Relaxed structures from a DFT study of these cases:
- SiH2I2 adsorbed on bare Cu(111)
- the reaction SiH2I2 → SiH2I* + I* on bare Cu(111)
- the reaction SiH2I2 → SiHI2* + H* on bare Cu(111)

They can include metastable forms and reference structures, such as a clean host or a free molecule. Learned potentials proposed many of the starting structures, and made any amorphous part.

A slab (Cu64H2I2Si), relaxed in r2SCAN+rVV10 with the first 32 atoms held:
69
Lattice="10.07 0 0 -5.035 8.7209 0 0 0 25" pbc="T T F"
Cu 0 1.454 6
Cu 2.518 1.454 6
Cu 5.035 1.454 6
Cu 7.552 1.454 6
Cu -1.259 3.634 6
Cu 1.259 3.634 6
Cu 3.776 3.634 6
Cu 6.294 3.634 6
Cu -2.518 5.814 6
Cu 0 5.814 6
Cu 2.518 5.814 6
Cu 5.035 5.814 6
Cu -3.776 7.994 6
Cu -1.259 7.994 6
Cu 1.259 7.994 6
Cu 3.776 7.994 6
Cu 1.259 0.727 8.056
Cu 3.776 0.727 8.056
Cu 6.294 0.727 8.056
Cu 8.811 0.727 8.056
Cu 0 2.907 8.056
Cu 2.518 2.907 8.056
Cu 5.035 2.907 8.056
Cu 7.552 2.907 8.056
Cu -1.259 5.087 8.056
Cu 1.259 5.087 8.056
Cu 3.776 5.087 8.056
Cu 6.294 5.087 8.056
Cu -2.518 7.267 8.056
Cu 0 7.267 8.056
Cu 2.518 7.267 8.056
Cu 5.035 7.267 8.056
Cu 5.027 0 10.086
Cu 7.546 0.01 10.087
Cu 10.067 -0.001 10.086
Cu -1.263 2.196 10.114
Cu 1.254 2.189 10.104
Cu 3.771 2.189 10.103
Cu 6.285 2.198 10.119
Cu -0.021 4.36 10.119
Cu 2.513 4.357 10.111
Cu 5.046 4.36 10.123
Cu 7.545 4.365 10.093
Cu -1.256 6.528 10.117
Cu 1.248 6.538 10.097
Cu 3.775 6.537 10.096
Cu 6.28 6.529 10.117
Cu -2.523 8.716 10.084
Cu -0.014 1.432 12.116
Cu 2.51 1.427 12.115
Cu 5.033 1.432 12.119
Cu 7.544 1.437 12.143
Cu 1.251 3.601 12.142
Cu 3.765 3.599 12.14
Cu -2.525 5.842 12.14
Cu 2.51 5.843 12.103
Cu -3.785 8.007 12.124
Cu -1.265 8.006 12.127
Cu 1.255 8.015 12.123
Cu 3.761 8.017 12.121
Cu -1.304 3.63 12.2
Cu 6.321 3.634 12.223
Cu 0.016 5.854 12.168
Cu 5.005 5.859 12.167
Si 7.585 4.242 14.196
I 0.386 4.431 14.499
I 4.619 4.467 14.475
H -2.517 5.586 14.834
H 7.544 3.243 15.294

A slab (Cu64H2I2Si), relaxed in r2SCAN+rVV10 with the first 32 atoms held:
69
Lattice="10.07 0 0 -5.035 8.7209 0 0 0 25" pbc="T T F"
Cu 0 1.454 6
Cu 2.518 1.454 6
Cu 5.035 1.454 6
Cu 7.552 1.454 6
Cu -1.259 3.634 6
Cu 1.259 3.634 6
Cu 3.776 3.634 6
Cu 6.294 3.634 6
Cu -2.518 5.814 6
Cu 0 5.814 6
Cu 2.518 5.814 6
Cu 5.035 5.814 6
Cu -3.776 7.994 6
Cu -1.259 7.994 6
Cu 1.259 7.994 6
Cu 3.776 7.994 6
Cu 1.259 0.727 8.056
Cu 3.776 0.727 8.056
Cu 6.294 0.727 8.056
Cu 8.811 0.727 8.056
Cu 0 2.907 8.056
Cu 2.518 2.907 8.056
Cu 5.035 2.907 8.056
Cu 7.552 2.907 8.056
Cu -1.259 5.087 8.056
Cu 1.259 5.087 8.056
Cu 3.776 5.087 8.056
Cu 6.294 5.087 8.056
Cu -2.518 7.267 8.056
Cu 0 7.267 8.056
Cu 2.518 7.267 8.056
Cu 5.035 7.267 8.056
Cu 2.508 0.007 10.096
Cu 5.031 0 10.112
Cu 7.539 0.007 10.129
Cu 10.062 0.005 10.095
Cu 1.253 2.187 10.094
Cu 3.766 2.187 10.094
Cu 6.292 2.184 10.11
Cu 8.802 2.184 10.105
Cu -0.005 4.363 10.092
Cu 2.509 4.363 10.093
Cu 5.023 4.366 10.095
Cu 7.545 4.364 10.099
Cu -1.266 6.547 10.099
Cu 3.767 6.544 10.096
Cu 6.284 6.546 10.099
Cu 1.251 6.551 10.109
Cu 0.012 1.454 12.122
Cu 2.507 1.461 12.139
Cu 5.012 1.471 12.124
Cu 1.252 3.637 12.138
Cu 3.765 3.64 12.138
Cu -1.26 3.655 12.127
Cu 6.274 3.656 12.122
Cu -2.532 5.824 12.135
Cu -0.018 5.805 12.123
Cu 2.52 5.804 12.123
Cu 5.027 5.818 12.14
Cu -3.783 7.999 12.141
Cu -1.286 8.001 12.125
Cu 3.784 7.99 12.123
Cu 7.549 1.469 12.169
Cu 1.246 7.993 12.185
H 4.887 1.729 14.768
I 8.086 2.137 15.014
I 0.952 7.424 15.013
Si 5.935 1.094 15.603
H 5.725 1.221 17.063

A slab (Cu64H2I2Si), relaxed in r2SCAN+rVV10 with the first 32 atoms held:
69
Lattice="10.07 0 0 -5.035 8.7209 0 0 0 25" pbc="T T F"
Cu 0 1.454 6
Cu 2.518 1.454 6
Cu 5.035 1.454 6
Cu 7.552 1.454 6
Cu -1.259 3.634 6
Cu 1.259 3.634 6
Cu 3.776 3.634 6
Cu 6.294 3.634 6
Cu -2.518 5.814 6
Cu 0 5.814 6
Cu 2.518 5.814 6
Cu 5.035 5.814 6
Cu -3.776 7.994 6
Cu -1.259 7.994 6
Cu 1.259 7.994 6
Cu 3.776 7.994 6
Cu 1.259 0.727 8.056
Cu 3.776 0.727 8.056
Cu 6.294 0.727 8.056
Cu 8.811 0.727 8.056
Cu 0 2.907 8.056
Cu 2.518 2.907 8.056
Cu 5.035 2.907 8.056
Cu 7.552 2.907 8.056
Cu -1.259 5.087 8.056
Cu 1.259 5.087 8.056
Cu 3.776 5.087 8.056
Cu 6.294 5.087 8.056
Cu -2.518 7.267 8.056
Cu 0 7.267 8.056
Cu 2.518 7.267 8.056
Cu 5.035 7.267 8.056
Cu 2.502 0.001 10.113
Cu 5.033 0.008 10.083
Cu 7.556 0.008 10.119
Cu 1.253 2.184 10.099
Cu 3.775 2.189 10.09
Cu 6.287 2.209 10.12
Cu 8.799 2.181 10.1
Cu -0.013 4.358 10.112
Cu 2.519 4.366 10.09
Cu 5.037 4.367 10.102
Cu 7.551 4.356 10.109
Cu -1.269 6.542 10.101
Cu 1.258 6.547 10.083
Cu 3.793 6.531 10.12
Cu 6.282 6.553 10.108
Cu 5.023 8.72 10.101
Cu 5.001 1.449 12.114
Cu 7.516 1.439 12.144
Cu 0.015 1.473 12.099
Cu 2.521 1.474 12.133
Cu 1.271 3.641 12.131
Cu 3.754 3.631 12.131
Cu -2.501 5.834 12.134
Cu -0.001 5.824 12.126
Cu 2.489 5.802 12.113
Cu -1.26 8.004 12.128
Cu 1.224 7.985 12.115
Cu 3.737 7.984 12.145
Cu -1.223 3.642 12.162
Cu 6.265 3.667 12.221
Cu 5.041 5.785 12.213
Cu -3.761 8.035 12.165
Si 6.177 5.047 14.197
I 7.826 2.611 14.486
I 4.902 7.673 14.494
H -2.723 5.711 14.834
H 5.317 4.538 15.297

A slab (Cu64H2I2Si), relaxed in r2SCAN+rVV10 with the first 32 atoms held:
69
Lattice="10.07 0 0 -5.035 8.7209 0 0 0 25" pbc="T T F"
Cu 0 1.454 6
Cu 2.518 1.454 6
Cu 5.035 1.454 6
Cu 7.552 1.454 6
Cu -1.259 3.634 6
Cu 1.259 3.634 6
Cu 3.776 3.634 6
Cu 6.294 3.634 6
Cu -2.518 5.814 6
Cu 0 5.814 6
Cu 2.518 5.814 6
Cu 5.035 5.814 6
Cu -3.776 7.994 6
Cu -1.259 7.994 6
Cu 1.259 7.994 6
Cu 3.776 7.994 6
Cu 1.259 0.727 8.056
Cu 3.776 0.727 8.056
Cu 6.294 0.727 8.056
Cu 8.811 0.727 8.056
Cu 0 2.907 8.056
Cu 2.518 2.907 8.056
Cu 5.035 2.907 8.056
Cu 7.552 2.907 8.056
Cu -1.259 5.087 8.056
Cu 1.259 5.087 8.056
Cu 3.776 5.087 8.056
Cu 6.294 5.087 8.056
Cu -2.518 7.267 8.056
Cu 0 7.267 8.056
Cu 2.518 7.267 8.056
Cu 5.035 7.267 8.056
Cu 2.515 0.003 10.1
Cu 5.029 0.008 10.098
Cu 7.543 0.013 10.111
Cu 10.059 0.005 10.102
Cu 1.248 2.187 10.092
Cu 3.77 2.183 10.107
Cu 8.795 2.182 10.111
Cu -0.001 4.365 10.085
Cu 2.517 4.36 10.097
Cu 5.03 4.365 10.107
Cu 7.543 4.361 10.098
Cu -1.261 6.542 10.09
Cu 1.254 6.54 10.085
Cu 3.764 6.546 10.093
Cu 6.29 6.541 10.101
Cu 6.29 2.183 10.152
Cu 0.005 1.456 12.132
Cu 2.469 1.451 12.122
Cu 1.256 3.638 12.129
Cu -1.228 3.657 12.109
Cu -2.515 5.84 12.129
Cu 0 5.814 12.125
Cu 2.511 5.813 12.129
Cu 5.012 5.857 12.122
Cu -3.788 8.001 12.138
Cu -1.28 7.979 12.129
Cu 1.254 7.956 12.109
Cu 3.776 7.988 12.132
Cu 4.98 1.409 12.16
Cu 7.583 1.436 12.194
Cu 3.751 3.648 12.159
Cu 6.304 3.703 12.16
H 4.869 1.101 13.773
H 6.515 3.954 13.773
Si 5.651 2.551 14.014
I 7.717 1.357 14.972
I 4.07 3.462 15.684

A slab (Cu64H2I2Si), relaxed in r2SCAN+rVV10 with the first 32 atoms held:
69
Lattice="10.07 0 0 -5.035 8.7209 0 0 0 25" pbc="T T F"
Cu 0 1.454 6
Cu 2.518 1.454 6
Cu 5.035 1.454 6
Cu 7.552 1.454 6
Cu -1.259 3.634 6
Cu 1.259 3.634 6
Cu 3.776 3.634 6
Cu 6.294 3.634 6
Cu -2.518 5.814 6
Cu 0 5.814 6
Cu 2.518 5.814 6
Cu 5.035 5.814 6
Cu -3.776 7.994 6
Cu -1.259 7.994 6
Cu 1.259 7.994 6
Cu 3.776 7.994 6
Cu 1.259 0.727 8.056
Cu 3.776 0.727 8.056
Cu 6.294 0.727 8.056
Cu 8.811 0.727 8.056
Cu 0 2.907 8.056
Cu 2.518 2.907 8.056
Cu 5.035 2.907 8.056
Cu 7.552 2.907 8.056
Cu -1.259 5.087 8.056
Cu 1.259 5.087 8.056
Cu 3.776 5.087 8.056
Cu 6.294 5.087 8.056
Cu -2.518 7.267 8.056
Cu 0 7.267 8.056
Cu 2.518 7.267 8.056
Cu 5.035 7.267 8.056
Cu 2.522 0 10.095
Cu 7.535 0 10.106
Cu 10.058 0.001 10.093
Cu -1.262 2.186 10.088
Cu 1.256 2.182 10.087
Cu 3.776 2.188 10.118
Cu 6.276 2.177 10.106
Cu -0.004 4.367 10.091
Cu 2.512 4.384 10.118
Cu 5.026 4.365 10.103
Cu 7.547 4.365 10.091
Cu 1.256 6.543 10.096
Cu 3.771 6.535 10.116
Cu 6.281 6.535 10.111
Cu -1.254 6.559 10.113
Cu 0.006 8.709 10.123
Cu -0.01 1.461 12.133
Cu 2.478 1.459 12.112
Cu 7.566 1.475 12.115
Cu -1.266 3.636 12.136
Cu 1.226 3.617 12.114
Cu 3.753 3.624 12.149
Cu 6.315 3.639 12.11
Cu -2.514 5.81 12.124
Cu -0.015 5.788 12.134
Cu -3.799 8.006 12.119
Cu 3.78 8.032 12.134
Cu 5.044 1.471 12.152
Cu 2.487 5.845 12.209
Cu 5.061 5.835 12.169
Cu -1.307 7.985 12.166
Cu 1.274 7.971 12.202
Si 1.86 6.902 14.248
I 4.763 0.197 14.477
I 4.018 4.879 14.478
H 1.006 6.061 15.128
H 2.72 7.726 15.138

A slab (Cu64H2I2Si), relaxed in r2SCAN+rVV10 with the first 32 atoms held:
69
Lattice="10.07 0 0 -5.035 8.7209 0 0 0 25" pbc="T T F"
Cu 0 1.454 6
Cu 2.518 1.454 6
Cu 5.035 1.454 6
Cu 7.552 1.454 6
Cu -1.259 3.634 6
Cu 1.259 3.634 6
Cu 3.776 3.634 6
Cu 6.294 3.634 6
Cu -2.518 5.814 6
Cu 0 5.814 6
Cu 2.518 5.814 6
Cu 5.035 5.814 6
Cu -3.776 7.994 6
Cu -1.259 7.994 6
Cu 1.259 7.994 6
Cu 3.776 7.994 6
Cu 1.259 0.727 8.056
Cu 3.776 0.727 8.056
Cu 6.294 0.727 8.056
Cu 8.811 0.727 8.056
Cu 0 2.907 8.056
Cu 2.518 2.907 8.056
Cu 5.035 2.907 8.056
Cu 7.552 2.907 8.056
Cu -1.259 5.087 8.056
Cu 1.259 5.087 8.056
Cu 3.776 5.087 8.056
Cu 6.294 5.087 8.056
Cu -2.518 7.267 8.056
Cu 0 7.267 8.056
Cu 2.518 7.267 8.056
Cu 5.035 7.267 8.056
Cu 0.004 0 10.086
Cu 5.025 0.01 10.11
Cu 7.55 0.009 10.112
Cu 1.252 2.2 10.109
Cu 3.781 2.179 10.106
Cu 6.288 2.188 10.122
Cu 8.797 2.175 10.111
Cu -0.001 4.369 10.105
Cu 2.506 4.367 10.103
Cu 5.044 4.367 10.128
Cu 7.54 4.356 10.106
Cu -1.257 6.533 10.112
Cu 1.255 6.54 10.101
Cu 3.772 6.535 10.123
Cu -3.782 6.551 10.064
Cu -2.533 8.717 10.09
Cu 0 1.451 12.124
Cu 2.499 1.451 12.116
Cu -1.26 3.627 12.108
Cu 3.766 3.635 12.106
Cu -2.524 5.791 12.136
Cu -1.29 8.002 12.125
Cu 1.246 8.002 12.108
Cu 3.783 8.008 12.134
Cu 4.986 1.441 12.178
Cu 7.577 1.439 12.179
Cu 1.252 3.604 12.176
Cu 6.289 3.655 12.217
Cu -0.036 5.839 12.17
Cu 2.542 5.84 12.161
Cu 5.034 5.825 12.164
Cu -3.804 8.028 12.16
Si -3.609 6.643 13.985
I 6.274 2.057 14.399
I 1.275 5.12 14.374
H 5.306 5.996 14.698
H -2.695 7.053 15.089
